Relaxed structures from a DFT study of these cases:
- a Si dangling bond (backed by two O and one Ge) with added OH near the interface of SiO2 on Ge(001)
- a Si dangling bond (backed by two O and one Ge) near the interface of SiO2 on Ge(001)

They can include metastable forms and reference structures, such as a clean host or a free molecule. Learned potentials proposed many of the starting structures, and made any amorphous part.

A periodic cell (Ge96H4O72Si30), relaxed in r2SCAN:
202
Lattice="11.3532 0 0 0 11.3532 0 -0.0758 -0.4005 28.642" pbc="T T T"
O 0.007 5.685 0.372
O 5.657 11.225 0.376
Ge 9.811 10.142 0.676
Ge 6.956 6.877 0.791
Ge 10.276 4.384 0.889
Ge 4.512 10.057 1.042
Ge 6.696 1.132 1.066
Ge 1.997 1.849 1.105
Ge 3.634 3.702 1.056
Ge 1.131 6.802 1.165
Ge 8.434 5.474 2.165
Ge 11.163 8.592 2.164
Ge 0.053 2.744 2.305
Ge 5.663 8.346 2.304
Ge 8.437 11.302 2.306
Ge 5.453 2.742 2.373
Ge 2.702 5.475 2.448
Ge 2.86 11.299 2.375
Ge 9.819 7.029 3.594
Ge 9.903 1.344 3.684
Ge 7.027 4.119 3.668
Ge 4.2 6.948 3.711
Ge 1.334 9.844 3.653
Ge 7.094 9.783 3.727
Ge 4.223 1.276 3.888
Ge 1.32 4.117 3.894
Ge 8.457 2.73 5.11
Ge 5.641 5.55 5.123
Ge 11.223 5.625 5.123
Ge 2.753 8.401 5.083
Ge 8.476 8.369 5.144
Ge 11.303 11.253 5.114
Ge 5.669 11.187 5.188
Ge 2.774 2.696 5.252
Ge 9.836 4.182 6.544
Ge 1.342 6.997 6.545
Ge 4.174 9.79 6.545
Ge 9.896 9.811 6.542
Ge 1.333 1.284 6.602
Ge 7.076 1.293 6.566
Ge 4.226 4.145 6.58
Ge 7.035 6.972 6.556
Ge 5.638 2.71 7.984
Ge 11.271 2.753 7.952
Ge 2.775 5.567 7.96
Ge 8.436 5.566 7.993
Ge 5.6 8.377 7.953
Ge 11.3 8.409 7.991
Ge 2.766 11.214 7.981
Ge 8.479 11.221 7.971
Ge 4.198 1.279 9.388
Ge 9.881 1.319 9.364
Ge 1.361 4.138 9.388
Ge 7.043 4.135 9.413
Ge 4.197 6.973 9.387
Ge 9.868 6.979 9.41
Ge 1.355 9.824 9.423
Ge 7.02 9.801 9.364
Ge 5.611 -0.148 10.801
Ge 11.284 -0.068 10.803
Ge 2.777 2.695 10.806
Ge 8.466 2.697 10.799
Ge 5.607 5.55 10.81
Ge 11.303 5.552 10.815
Ge 2.798 8.401 10.797
Ge 8.426 8.408 10.81
Ge 7.048 1.261 12.199
Ge 4.213 4.102 12.215
Ge 9.898 4.086 12.219
Ge 1.386 6.998 12.197
Ge 7.005 6.984 12.24
Ge 9.822 9.892 12.191
Ge 1.357 1.299 12.269
Ge 4.194 9.804 12.254
Ge 11.299 8.505 13.507
Ge 5.653 2.655 13.611
Ge 2.804 5.541 13.593
Ge 8.451 5.514 13.566
Ge 2.752 -0.156 13.684
Ge 8.405 -0.11 13.712
Ge 11.294 2.696 13.72
Ge 5.577 8.385 13.708
Ge 9.924 6.997 14.809
Ge 4.19 1.279 15.048
Ge 7.082 4.072 15.008
Ge 1.343 4.225 15.068
Ge 4.138 6.957 15.113
Ge 1.343 9.769 15.122
Ge 9.847 1.28 15.17
Ge 6.975 9.795 15.157
Ge 0.378 6.19 16.204
Ge 3.05 3.017 16.302
Ge 5.488 5.31 16.342
Ge 8.701 8.464 16.273
Ge 8.795 3.071 16.443
Ge 2.234 7.86 16.361
Ge 5.53 -0.109 16.547
Ge 11.012 10.921 16.517
H 9.873 4.141 16.605
O 9.969 9.537 16.844
O 4.225 4.204 16.916
O 6.639 0.985 17.388
O 2.44 2.329 17.829
O 6.466 5.692 17.787
O 10.862 6.056 17.761
O 8.279 7.655 17.778
H 2.521 8.186 17.824
O 4.582 10.444 17.846
O 8.379 2.716 18.139
O 5.71 8.11 18.119
O 11.271 0.005 18.227
Si 6.937 7.093 18.457
Si 7.051 1.936 18.633
O 1.285 4.518 18.728
Si 5.159 9.387 18.94
O 5.883 2.975 19.002
Si 2.211 3.262 19.125
Si 0.154 5.582 19.162
O 8.935 10.56 19.348
Si 10.538 10.732 19.536
O 3.562 3.891 19.715
O 6.384 10.009 19.765
O 0.821 6.864 19.897
O 11.078 9.25 19.887
O 7.295 1.101 19.989
O 4.047 8.859 19.973
O 10.4 4.883 20.093
O 7.251 7.032 20.064
Si 5.083 3.731 20.161
Si 7.628 10.897 20.23
O 1.556 2.401 20.327
O 5.598 5.214 20.455
O 10.821 0.362 20.788
Si 0.501 8.183 20.777
O 9.539 2.628 21.232
Si 6.875 5.88 21.15
Si 9.575 4.242 21.314
O 8.073 4.809 21.268
O 1.862 8.87 21.331
Si 3.401 8.381 21.368
O 3.36 6.756 21.501
O 5.165 2.983 21.597
O 1.665 4.531 21.833
O 7.869 10.631 21.799
Si 10.429 1.446 21.911
Si 1.608 2.884 21.877
O 11.05 7.678 22.101
Si 2.652 5.668 22.482
O 0.36 2.162 22.581
O 4.203 9.059 22.599
O 2.896 2.4 22.705
O 10.317 4.629 22.711
O 6.467 6.376 22.651
Si 4.255 3.251 22.912
O 9.657 0.681 23.11
Si 8.175 0.054 23.185
O 3.85 4.808 23.169
O 7.158 1.288 23.41
O 1.728 6.538 23.495
O 4.858 0.109 23.597
Si 0.349 7.4 23.561
Si 4.358 9.966 23.934
O 8.305 5.31 24.128
O 5.066 2.692 24.171
Si 9.893 5.134 24.176
Si 7.049 6.302 24.172
Si 5.786 1.253 24.257
O 0.612 8.825 24.254
O 7.968 10.352 24.388
O 10.625 6.565 24.451
O 7.573 7.777 24.55
O 2.912 10.124 24.617
O 5.505 9.335 24.904
Si 7.107 9.208 25.138
Si 1.62 9.477 25.326
O 10.226 4.135 25.403
O 6.118 5.724 25.386
O 6.097 0.997 25.831
H 9.998 7.556 25.925
O 8.305 2.436 26.069
O 0.82 10.584 26.202
O 2.177 8.291 26.277
Si 9.207 3.685 26.588
O 9.982 8.092 26.731
O 7.511 9.225 26.711
Si 6.886 2.054 26.775
Si 6.536 4.98 26.791
O 6.018 3.44 26.852
O 8.17 4.916 26.916
Si 8.691 8.529 27.593
Si 0.8 10.855 27.805
O 9.952 3.245 27.942
Si 2.436 8.36 27.864
O 1.664 0.843 28.081
O 5.942 5.757 28.091
O 7.23 1.479 28.23
O 3.942 8.844 28.185
H 3.919 3.656 28.265
O 2.115 6.921 28.488
O 8.102 7.367 28.528
O 1.452 9.512 28.495
O 10.733 -0.315 28.555

A periodic cell (Ge96H4O72Si30), relaxed in HSE06:
202
Lattice="11.3532 0 0 0 11.3532 0 -0.0758 -0.4005 28.642" pbc="T T T"
O 11.348 5.694 0.386
O 5.651 11.223 0.387
Ge 9.825 10.143 0.671
Ge 6.953 6.883 0.784
Ge 10.275 4.389 0.891
Ge 4.513 10.054 1.046
Ge 6.691 1.129 1.057
Ge 1.996 1.849 1.103
Ge 3.635 3.7 1.055
Ge 1.131 6.805 1.15
Ge 8.434 5.481 2.159
Ge 11.168 8.592 2.162
Ge 0.053 2.747 2.303
Ge 5.663 8.342 2.309
Ge 8.438 11.302 2.295
Ge 5.452 2.738 2.372
Ge 2.702 5.479 2.437
Ge 2.857 11.297 2.37
Ge 9.819 7.032 3.589
Ge 9.899 1.346 3.676
Ge 7.025 4.122 3.66
Ge 4.197 6.948 3.709
Ge 1.332 9.845 3.651
Ge 7.096 9.784 3.721
Ge 4.219 1.275 3.885
Ge 1.321 4.122 3.888
Ge 8.454 2.732 5.101
Ge 5.638 5.548 5.116
Ge 11.22 5.627 5.115
Ge 2.749 8.4 5.078
Ge 8.476 8.37 5.139
Ge 11.298 11.255 5.106
Ge 2.772 2.698 5.245
Ge 5.668 11.185 5.181
Ge 9.833 4.182 6.535
Ge 1.338 6.997 6.538
Ge 7.031 6.971 6.547
Ge 4.171 9.789 6.538
Ge 9.894 9.812 6.536
Ge 1.329 1.284 6.593
Ge 7.072 1.294 6.557
Ge 4.223 4.144 6.574
Ge 11.266 2.752 7.943
Ge 5.595 8.375 7.945
Ge 5.633 2.708 7.977
Ge 2.77 5.565 7.951
Ge 8.431 5.564 7.984
Ge 11.295 8.408 7.984
Ge 2.762 11.212 7.971
Ge 8.474 11.221 7.963
Ge 4.193 1.277 9.378
Ge 9.875 1.318 9.357
Ge 1.356 4.136 9.377
Ge 7.037 4.134 9.405
Ge 4.192 6.97 9.378
Ge 9.862 6.977 9.401
Ge 1.349 9.823 9.415
Ge 7.013 9.8 9.355
Ge 5.603 -0.151 10.793
Ge 11.276 -0.072 10.795
Ge 2.769 2.691 10.794
Ge 8.459 2.694 10.791
Ge 5.6 5.546 10.801
Ge 11.296 5.549 10.804
Ge 2.79 8.398 10.787
Ge 8.419 8.406 10.798
Ge 7.04 1.258 12.191
Ge 4.204 4.096 12.204
Ge 9.892 4.084 12.208
Ge 1.378 6.992 12.186
Ge 6.998 6.984 12.228
Ge 4.183 9.802 12.244
Ge 9.813 9.888 12.181
Ge 1.35 1.297 12.259
Ge 11.29 8.497 13.494
Ge 5.64 2.649 13.603
Ge 2.793 5.534 13.579
Ge 8.442 5.513 13.551
Ge 2.739 -0.162 13.675
Ge 8.396 -0.116 13.701
Ge 11.285 2.692 13.708
Ge 5.566 8.382 13.693
Ge 9.916 6.991 14.8
Ge 4.176 1.27 15.042
Ge 7.072 4.073 14.989
Ge 1.334 4.218 15.057
Ge 4.129 6.95 15.092
Ge 1.327 9.761 15.107
Ge 6.961 9.792 15.143
Ge 9.842 1.274 15.155
Ge 0.371 6.181 16.195
Ge 3.036 3.009 16.298
Ge 5.475 5.306 16.327
Ge 2.226 7.853 16.339
Ge 8.684 8.459 16.256
Ge 8.786 3.069 16.416
Ge 5.524 -0.11 16.544
Ge 10.997 10.91 16.505
H 9.869 4.14 16.565
O 9.927 9.554 16.823
O 4.221 4.19 16.874
O 6.622 0.993 17.375
O 8.255 7.633 17.745
O 2.432 2.341 17.831
O 6.431 5.695 17.777
O 10.873 6.045 17.757
H 2.519 8.178 17.802
O 4.591 10.441 17.845
O 8.364 2.721 18.106
O 5.705 8.111 18.127
O 11.274 -0.015 18.208
Si 6.923 7.084 18.447
Si 7.049 1.937 18.617
O 1.273 4.509 18.751
Si 5.164 9.391 18.943
O 5.885 2.966 19.012
Si 2.225 3.271 19.13
Si 0.154 5.588 19.165
O 8.951 10.554 19.355
Si 10.551 10.736 19.531
O 3.579 3.93 19.673
O 6.397 10.013 19.753
O 0.82 6.876 19.889
O 11.093 9.264 19.902
O 7.316 1.099 19.963
O 7.255 7.018 20.049
O 4.06 8.873 19.985
O 10.402 4.907 20.106
Si 5.081 3.731 20.157
Si 7.639 10.898 20.219
O 1.622 2.4 20.349
O 5.617 5.198 20.475
O 10.838 0.389 20.762
Si 0.514 8.188 20.78
O 9.554 2.644 21.229
Si 6.89 5.881 21.152
Si 9.587 4.255 21.324
O 8.089 4.819 21.283
O 1.875 8.873 21.328
Si 3.413 8.391 21.376
O 3.372 6.769 21.519
O 5.114 2.97 21.585
O 1.692 4.533 21.84
O 7.867 10.639 21.788
Si 10.441 1.456 21.895
Si 1.628 2.889 21.895
O 11.072 7.682 22.106
Si 2.668 5.675 22.494
O 0.367 2.169 22.571
O 6.488 6.388 22.648
O 4.207 9.075 22.606
O 10.326 4.633 22.723
O 2.886 2.412 22.768
Si 4.252 3.257 22.924
O 9.668 0.679 23.084
Si 8.187 0.057 23.17
O 3.865 4.817 23.179
O 7.175 1.29 23.407
O 1.739 6.537 23.503
O 4.867 0.128 23.59
Si 0.368 7.405 23.567
Si 4.368 9.988 23.933
O 8.321 5.335 24.135
Si 5.802 1.263 24.248
O 5.096 2.707 24.161
Si 9.904 5.147 24.183
Si 7.058 6.315 24.171
O 0.637 8.83 24.253
O 7.984 10.355 24.37
O 10.643 6.573 24.455
O 7.566 7.791 24.55
O 2.924 10.15 24.616
O 5.517 9.364 24.9
Si 7.117 9.226 25.13
Si 1.638 9.494 25.321
O 10.227 4.148 25.411
O 6.13 5.733 25.383
O 6.107 1.01 25.822
H 9.999 7.549 25.933
O 8.309 2.445 26.076
O 0.83 10.593 26.196
O 2.204 8.313 26.268
Si 9.207 3.694 26.592
O 9.976 8.079 26.74
O 7.532 9.253 26.697
Si 6.887 2.064 26.771
O 6.018 3.448 26.842
Si 6.538 4.985 26.786
O 8.168 4.92 26.918
Si 8.691 8.542 27.589
Si 0.808 10.861 27.797
O 9.945 3.257 27.947
Si 2.441 8.364 27.857
O 1.661 0.852 28.08
O 5.948 5.752 28.09
O 7.211 1.489 28.226
O 3.945 8.821 28.206
H 3.92 3.65 28.26
O 10.743 -0.323 28.547
O 2.09 6.927 28.461
O 8.069 7.406 28.528
O 1.468 9.524 28.484
